Relaxed structures: Fm-3m NbC(100) on P42/mnm GeO2(100)

4 cells of NbC(100) on 3 of GeO2(100), with [001] along [010]; the film is strained by −1.7% and −3.6% in the plane and +0.8% along its normal. The learned potential PET-MAD placed the film on the substrate, for up to three pairs of terminations. DFT then relaxed up to 6 Å on each side of the interface, with the rest of the substrate held and the rest of the film rigid, and the same atoms of each slab alone.

The interface (24 C, 24 Ge, 24 Nb and 48 O atoms), relaxed in r2SCAN+rVV10:
120
Lattice="0 4.3996 0 -8.6258 0 0 0 0 44.8" pbc="T T F"
O -5.751 1.603 6.949
O -2.876 1.603 6.949
O -0.001 1.603 6.949
Ge -7.189 2.125 7.921
Ge -4.314 2.125 7.921
Ge -1.438 2.125 7.921
O -5.75 3.203 8.691
O -2.875 3.203 8.691
O 0 3.203 8.691
O -7.188 0.923 9.306
O -4.313 0.923 9.306
O -1.438 0.923 9.306
Ge -5.75 0.002 10.12
Ge -2.875 0.002 10.12
Ge 0 0.002 10.12
O -7.188 3.545 10.964
O -4.312 3.545 10.964
O -1.437 3.545 10.964
O -5.751 1.345 11.471
O -2.875 1.345 11.471
O 0 1.345 11.471
Ge -7.188 2.2 12.322
Ge -4.313 2.2 12.322
Ge -1.438 2.2 12.322
O -5.751 3.055 13.178
O -2.875 3.055 13.178
O 0 3.055 13.178
O -7.188 0.856 13.666
O -4.313 0.856 13.666
O -1.438 0.856 13.666
Ge -5.751 0 14.522
Ge -2.875 0 14.522
Ge 0 0 14.522
O -7.188 3.544 15.378
O -4.313 3.544 15.378
O -1.438 3.544 15.378
O -5.751 1.344 15.866
O -2.875 1.344 15.866
O 0 1.344 15.866
Ge -7.188 2.2 16.722
Ge -4.313 2.2 16.722
Ge -1.438 2.2 16.722
O -5.751 3.055 17.578
O -2.875 3.055 17.578
O 0 3.055 17.578
O -7.188 0.856 18.066
O -4.313 0.856 18.066
O -1.438 0.856 18.066
Ge -5.751 0 18.922
Ge -2.875 0 18.922
Ge 0 0 18.922
O -7.189 3.552 19.746
O -4.302 3.557 19.812
O -1.449 3.56 19.816
O -5.701 1.372 20.203
O -0.043 1.373 20.202
O -2.873 1.343 20.343
Ge -7.185 2.172 20.996
Ge -4.3 2.204 21.186
Ge -1.446 2.203 21.185
O -8.562 3.026 21.944
O -5.809 3.026 21.945
O -7.183 0.735 22.138
O -2.872 3.058 22.119
O -4.371 0.905 22.589
O -1.368 0.902 22.589
Ge -8.569 4.396 23.195
Ge -5.795 4.397 23.194
Ge -2.867 4.379 23.618
O -4.903 3.358 24.325
O -0.849 3.362 24.322
O -7.183 0.376 24.374
C -5.029 0.865 26.411
C -0.722 0.865 26.411
C -7.188 3.005 26.433
Nb -5.028 3.037 26.357
C -2.875 3.04 26.413
Nb -0.723 3.038 26.36
Nb -7.188 0.832 26.465
Nb -2.876 0.847 26.52
C -5.031 3.043 28.637
C -0.72 3.043 28.636
C -7.188 0.841 28.67
Nb -5.042 0.849 28.686
C -2.876 0.843 28.66
Nb -0.709 0.849 28.685
Nb -7.188 3.034 28.685
Nb -2.876 3.042 28.683
Nb -7.189 0.84 30.904
Nb -2.876 0.843 30.895
Nb -5.03 3.048 30.896
Nb -0.721 3.048 30.895
C -5.032 0.843 30.971
C -0.72 0.843 30.971
C -7.188 3.045 30.973
C -2.876 3.045 30.97
C -7.188 0.844 33.229
Nb -5.032 0.844 33.229
C -2.876 0.844 33.229
Nb -0.719 0.844 33.229
Nb -7.188 3.043 33.229
C -5.032 3.043 33.229
Nb -2.876 3.043 33.229
C -0.719 3.043 33.229
Nb -7.191 0.844 35.436
Nb -2.878 0.844 35.436
Nb -5.035 3.043 35.436
Nb -0.722 3.043 35.436
C -5.035 0.844 35.499
C -0.722 0.844 35.499
C -7.192 3.044 35.499
C -2.879 3.044 35.499
Nb -5.033 0.846 37.589
Nb -0.72 0.846 37.589
Nb -7.19 3.045 37.589
Nb -2.877 3.045 37.589
C -7.189 0.844 37.833
C -2.876 0.844 37.833
C -5.033 3.044 37.833
C -0.72 3.044 37.833

The strained slab of Fm-3m NbC(100) alone (24 C and 24 Nb atoms), relaxed in r2SCAN+rVV10:
48
Lattice="0 4.3996 0 -8.6258 0 0 0 0 25.6" pbc="T T F"
C -5.027 0.801 7.064
C -0.714 0.801 7.064
C -7.184 3.001 7.064
C -2.871 3.001 7.064
Nb -7.184 0.801 7.272
Nb -2.871 0.801 7.272
Nb -5.027 3.001 7.272
Nb -0.714 3.001 7.272
C -7.184 0.801 9.365
Nb -5.027 0.801 9.438
C -2.871 0.801 9.365
Nb -0.714 0.801 9.438
Nb -7.184 3.001 9.438
C -5.027 3.001 9.365
Nb -2.871 3.001 9.438
C -0.714 3.001 9.365
Nb -7.184 0.801 11.616
Nb -2.871 0.801 11.615
Nb -5.027 3.001 11.616
Nb -0.714 3.001 11.615
C -5.027 0.801 11.688
C -0.714 0.801 11.688
C -7.184 3.001 11.688
C -2.871 3.001 11.688
C -7.184 0.801 13.939
Nb -5.027 0.801 13.939
C -2.871 0.801 13.939
Nb -0.714 0.801 13.939
Nb -7.184 3.001 13.939
C -5.027 3.001 13.939
Nb -2.871 3.001 13.939
C -0.714 3.001 13.939
Nb -7.186 0.801 16.146
Nb -2.874 0.801 16.146
Nb -5.03 3.001 16.146
Nb -0.717 3.001 16.146
C -5.03 0.801 16.209
C -0.718 0.801 16.209
C -7.187 3.001 16.209
C -2.874 3.001 16.209
Nb -5.028 0.803 18.3
Nb -0.715 0.803 18.3
Nb -7.185 3.003 18.3
Nb -2.872 3.003 18.3
C -7.184 0.802 18.544
C -2.871 0.802 18.544
C -5.028 3.002 18.544
C -0.715 3.002 18.544
